Relaxed surfaces of Sc5Te8 (C2/m)

Miller indices refer to the conventional cell with roughly a = 13.7 Å, b = 8.2 Å, c = 9.8 Å, beta = 133.7°. A slab's termination, or an adsorbate's site, needn't be the most stable one. Unless it was free, the lattice is the bulk crystal's, which may come from another functional.

A (11-1) slab (10 Sc and 16 Te atoms), relaxed in RPBE:
26
Lattice="8.155 0 0 -2.0403 8.0675 0 0 0 25.0739" pbc="T T F"
Te -0.49 6.462 7.348
Te 0.481 2.224 7.394
Sc 3.012 0.859 7.909
Te 4.371 3.381 7.949
Te 3.423 7.305 7.99
Sc 1.808 4.759 8.061
Sc 8.099 -0.001 9.208
Te 2.511 0.701 10.734
Te 1.518 4.695 10.832
Sc 4.06 3.266 10.865
Sc 2.971 7.191 10.992
Te 5.606 5.802 11.135
Te 6.551 1.662 11.204
Te 3.812 3.186 13.87
Te 2.716 7.114 13.939
Sc 5.351 5.724 14.082
Te 0.689 0.153 14.242
Sc 6.303 1.582 14.209
Te -0.303 4.147 14.34
Sc 2.263 4.849 15.866
Sc 0.4 0.089 17.013
Te 5.991 1.467 17.125
Te 4.899 5.61 17.084
Sc -0.804 3.989 17.165
Te 1.726 2.623 17.68
Te 0.658 6.454 17.726
